Relaxed structures: P63/mmc PtSb(10-10) on Cmc21 Y3GaO6(110)

5 cells of PtSb(10-10) on 3 of Y3GaO6(110), with [1-21-3] along [1-10]; the film is strained by +4.7% and −4.7% in the plane and +0.2% along its normal. The learned potential PET-MAD placed the film on the substrate, for up to three pairs of terminations. DFT then relaxed up to 6 Å on each side of the interface, with the rest of the substrate held and the rest of the film rigid, and the same atoms of each slab alone.

The interface (18 Ga, 108 O, 40 Pt, 40 Sb and 54 Y atoms), relaxed in r2SCAN+rVV10:
260
Lattice="0 7.0733 0 -16.1875 0 0 0 0 48" pbc="T T F"
O -14.675 6.769 6.663
O -9.279 6.769 6.663
O -3.883 6.769 6.663
O -14.815 2.819 6.906
O -9.419 2.819 6.906
O -4.023 2.819 6.906
Y -13.932 4.748 6.944
Y -8.536 4.748 6.944
Y -3.14 4.748 6.944
Ga -13.982 1.254 7.395
Ga -8.586 1.254 7.395
Ga -3.191 1.254 7.395
O -12.195 1.378 7.726
O -6.8 1.378 7.726
O -1.404 1.378 7.726
O -12.258 4.736 8.209
O -6.862 4.736 8.209
O -1.466 4.736 8.209
Y -11.012 6.663 8.32
Y -5.616 6.663 8.32
Y -0.22 6.663 8.32
O -15.011 4.93 8.767
O -9.615 4.93 8.767
O -4.22 4.93 8.767
Y -10.835 3.001 8.853
Y -5.439 3.001 8.853
Y -0.043 3.001 8.853
O -14.919 1.089 9.084
O -9.523 1.089 9.084
O -4.128 1.089 9.084
O -12.194 6.801 10.217
O -6.798 6.801 10.217
O -1.402 6.801 10.217
Y -13.498 4.803 10.381
Y -8.102 4.803 10.381
Y -2.706 4.803 10.381
O -12.27 2.923 10.59
O -6.875 2.923 10.59
O -1.479 2.923 10.59
O -14.973 3.186 10.89
O -9.578 3.186 10.89
O -4.182 3.186 10.89
Y -13.752 1.34 10.991
Y -8.356 1.34 10.991
Y -2.96 1.34 10.991
O -14.792 6.394 11.606
O -9.396 6.394 11.606
O -4 6.394 11.606
Ga -11.21 6.576 11.768
Ga -5.814 6.576 11.768
Ga -0.419 6.576 11.768
O -12.179 5.096 12.371
O -6.783 5.096 12.371
O -1.387 5.096 12.371
Y -11.042 3.146 12.495
Y -5.646 3.146 12.495
Y -0.25 3.146 12.495
O -11.987 0.837 12.831
O -6.591 0.837 12.831
O -1.195 0.837 12.831
O -14.685 1.512 13.37
O -9.289 1.512 13.37
O -3.893 1.512 13.37
Y -13.74 6.276 13.706
Y -8.344 6.276 13.706
Y -2.948 6.276 13.706
O -14.877 4.327 13.83
O -9.481 4.327 13.83
O -4.085 4.327 13.83
Ga -13.908 2.847 14.434
Ga -8.512 2.847 14.434
Ga -3.117 2.847 14.434
O -12.088 3.04 14.588
O -6.692 3.04 14.588
O -1.296 3.04 14.588
Y -11.042 1.023 15.158
Y -5.646 1.023 15.158
Y -0.25 1.023 15.158
O -12.27 6.235 15.326
O -6.874 6.235 15.326
O -1.478 6.235 15.326
O -14.968 6.527 15.559
O -9.572 6.527 15.559
O -4.176 6.527 15.559
Y -10.792 4.613 15.842
Y -5.396 4.613 15.842
Y 0 4.613 15.842
O -14.877 2.587 16.012
O -9.481 2.587 16.012
O -4.085 2.587 16.012
O -12.179 1.337 17.086
O -6.783 1.337 17.086
O -1.387 1.337 17.086
Y -13.489 6.385 17.255
Y -8.094 6.385 17.255
Y -2.698 6.385 17.255
O -12.27 4.471 17.539
O -6.874 4.471 17.539
O -1.478 4.471 17.539
O -14.968 4.762 17.771
O -9.572 4.762 17.771
O -4.176 4.762 17.771
Y -13.74 2.901 17.939
Y -8.344 2.901 17.939
Y -2.948 2.901 17.939
O -14.786 0.884 18.509
O -9.39 0.884 18.509
O -3.994 0.884 18.509
Ga -11.21 1.077 18.663
Ga -5.814 1.077 18.663
Ga -0.419 1.077 18.663
O -12.179 6.67 19.267
O -6.783 6.67 19.267
O -1.387 6.67 19.267
Y -11.042 4.721 19.391
Y -5.646 4.721 19.391
Y -0.25 4.721 19.391
O -11.987 2.412 19.727
O -6.591 2.412 19.727
O -1.195 2.412 19.727
O -14.685 3.087 20.266
O -9.289 3.087 20.266
O -3.893 3.087 20.266
Y -13.74 0.778 20.602
Y -8.344 0.778 20.602
Y -2.948 0.778 20.602
O -14.877 5.902 20.726
O -9.481 5.902 20.726
O -4.085 5.902 20.726
Ga -13.898 4.428 21.295
Ga -8.509 4.43 21.314
Ga -3.11 4.43 21.285
O -12.09 4.615 21.488
O -6.695 4.611 21.473
O -1.298 4.609 21.486
Y -11.024 2.579 22.039
Y -5.649 2.575 22.05
Y -0.25 2.58 22.061
O -12.275 0.733 22.237
O -6.868 0.725 22.191
O -1.476 0.735 22.216
O -14.963 1.007 22.493
O -9.573 0.996 22.486
O -4.17 0.995 22.486
Y -5.407 6.186 22.729
Y -0.006 6.192 22.723
O -4.093 4.188 22.842
Y -10.781 6.182 22.765
O -14.869 4.191 22.866
O -9.486 4.192 22.877
O -12.19 2.911 23.947
O -6.8 2.864 23.924
O -1.373 2.868 23.979
Y -13.502 0.908 24.221
Y -8.078 0.905 24.212
Y -2.729 0.893 24.223
O -6.891 6.059 24.345
O -1.487 6.023 24.367
O -12.283 6.054 24.439
Y -13.705 4.378 24.721
Y -2.931 4.35 24.688
Y -8.252 4.374 24.777
O -14.96 6.274 24.809
O -4.15 6.25 24.851
O -9.572 6.281 24.851
O -9.386 2.517 25.318
O -4.025 2.521 25.29
O -14.821 2.562 25.358
Ga -11.157 2.642 25.483
Ga -0.422 2.605 25.595
Ga -5.824 2.664 25.566
O -6.649 1.098 26.047
O -1.297 1.1 26.101
O -12.059 1.181 26.091
Y -5.76 6.226 26.247
Y -0.362 6.3 26.201
O -6.512 4.187 26.34
Y -11.124 6.37 26.278
O -1.203 4.12 26.444
O -11.824 4.155 26.473
Sb -14.678 0.683 28.419
Sb -1.831 4.485 28.44
Sb -5.091 1.974 28.524
Sb -11.559 3.493 28.471
Sb -8.342 6.276 28.475
Pt -15.686 5.202 29.51
Pt -10.819 5.874 29.528
Pt -13.925 3.134 29.628
Pt -9.086 3.825 29.619
Pt -4.252 4.498 29.59
Pt -5.887 6.59 29.622
Pt -0.796 0.45 29.72
Pt -12.412 0.887 29.733
Pt -7.49 1.687 29.723
Pt -2.697 2.29 29.712
Sb -6.675 4.128 30.646
Sb -13.251 5.556 30.638
Sb -3.384 6.927 30.628
Sb -9.944 1.312 30.691
Sb -0.168 2.805 30.704
Sb -6.665 0.567 31.988
Sb -13.164 2.043 32
Sb -3.483 3.439 31.987
Sb -9.942 4.856 31.951
Sb -0.207 6.257 31.956
Pt -9.096 0.253 33.111
Pt -4.259 0.932 33.111
Pt -5.879 3.069 33.15
Pt -1.061 3.756 33.135
Pt -12.34 4.509 33.144
Pt -7.534 5.155 33.129
Pt -13.991 6.589 33.123
Pt -15.559 1.685 33.178
Pt -10.745 2.356 33.186
Pt -2.601 5.938 33.172
Sb -1.832 1.301 34.291
Sb -8.307 2.715 34.291
Sb -14.782 4.13 34.291
Sb -5.07 5.545 34.291
Sb -11.545 6.959 34.291
Sb -14.782 0.593 35.52
Sb -5.07 2.007 35.52
Sb -11.545 3.422 35.52
Sb -1.832 4.837 35.52
Sb -8.307 6.251 35.52
Pt -1.02 0.237 36.696
Pt -12.355 0.949 36.694
Pt -7.495 1.651 36.696
Pt -2.643 2.364 36.694
Pt -13.97 3.066 36.696
Pt -9.118 3.779 36.694
Pt -4.258 4.481 36.696
Pt -15.593 5.193 36.694
Pt -10.733 5.896 36.696
Pt -5.88 6.608 36.694
Sb -9.924 1.296 37.851
Sb -0.211 2.71 37.851
Sb -6.686 4.125 37.851
Sb -13.161 5.54 37.851
Sb -3.449 6.954 37.851
Sb -6.686 0.589 39.162
Sb -13.161 2.003 39.162
Sb -3.449 3.418 39.162
Sb -9.924 4.833 39.162
Sb -0.211 6.247 39.162
Pt -9.145 0.207 40.192
Pt -4.224 0.967 40.193
Pt -15.62 1.622 40.192
Pt -10.699 2.382 40.193
Pt -5.907 3.036 40.192
Pt -0.987 3.796 40.193
Pt -12.382 4.451 40.192
Pt -7.462 5.211 40.193
Pt -2.67 5.866 40.192
Pt -13.937 6.626 40.193
Sb -1.83 1.295 41.374
Sb -8.305 2.709 41.374
Sb -14.78 4.124 41.374
Sb -5.067 5.539 41.374
Sb -11.542 6.953 41.374

The strained slab of P63/mmc PtSb(10-10) alone (40 Pt and 40 Sb atoms), relaxed in r2SCAN+rVV10:
80
Lattice="0 7.0733 0 -16.1875 0 0 0 0 26.88" pbc="T T F"
Sb -14.778 0.578 7.005
Sb -5.062 2 7.006
Sb -11.539 3.409 7.004
Sb -1.827 4.82 7.006
Sb -8.3 6.241 7.005
Pt -0.974 0.249 8.21
Pt -12.396 0.886 8.214
Pt -7.446 1.666 8.209
Pt -2.677 2.306 8.214
Pt -13.921 3.08 8.209
Pt -9.159 3.715 8.214
Pt -4.214 4.492 8.209
Pt -15.63 5.132 8.214
Pt -10.682 5.911 8.209
Pt -5.919 6.547 8.216
Sb -9.921 1.279 9.168
Sb -0.205 2.691 9.169
Sb -6.686 4.109 9.169
Sb -13.156 5.521 9.168
Sb -3.446 6.938 9.168
Sb -6.68 0.578 10.531
Sb -13.155 1.99 10.53
Sb -3.442 3.406 10.531
Sb -9.918 4.821 10.531
Sb -0.205 6.234 10.531
Pt -9.092 0.242 11.68
Pt -4.268 0.915 11.679
Pt -15.567 1.656 11.679
Pt -10.744 2.328 11.679
Pt -5.854 3.072 11.68
Pt -1.031 3.743 11.68
Pt -12.329 4.486 11.68
Pt -7.506 5.158 11.679
Pt -2.618 5.9 11.679
Pt -13.981 6.572 11.679
Sb -1.824 1.287 12.827
Sb -8.299 2.702 12.827
Sb -14.774 4.116 12.827
Sb -5.062 5.531 12.827
Sb -11.537 6.946 12.827
Sb -14.774 0.579 14.056
Sb -5.062 1.994 14.056
Sb -11.537 3.409 14.056
Sb -1.824 4.823 14.056
Sb -8.3 6.238 14.056
Pt -1.012 0.223 15.231
Pt -12.347 0.935 15.23
Pt -7.487 1.638 15.231
Pt -2.635 2.35 15.23
Pt -13.962 3.053 15.231
Pt -9.11 3.765 15.23
Pt -4.25 4.467 15.231
Pt -15.585 5.179 15.23
Pt -10.725 5.882 15.231
Pt -5.872 6.594 15.23
Sb -9.916 1.282 16.386
Sb -0.203 2.697 16.386
Sb -6.678 4.111 16.386
Sb -13.153 5.526 16.386
Sb -3.441 6.941 16.386
Sb -6.678 0.575 17.697
Sb -13.153 1.99 17.697
Sb -3.44 3.404 17.697
Sb -9.915 4.819 17.697
Sb -0.203 6.234 17.697
Pt -9.137 0.193 18.727
Pt -4.216 0.953 18.728
Pt -15.612 1.608 18.727
Pt -10.691 2.368 18.728
Pt -5.899 3.023 18.727
Pt -0.979 3.783 18.728
Pt -12.374 4.437 18.727
Pt -7.454 5.197 18.728
Pt -2.662 5.852 18.727
Pt -13.929 6.612 18.728
Sb -1.822 1.281 19.909
Sb -8.297 2.695 19.909
Sb -14.772 4.11 19.909
Sb -5.059 5.525 19.909
Sb -11.534 6.94 19.909
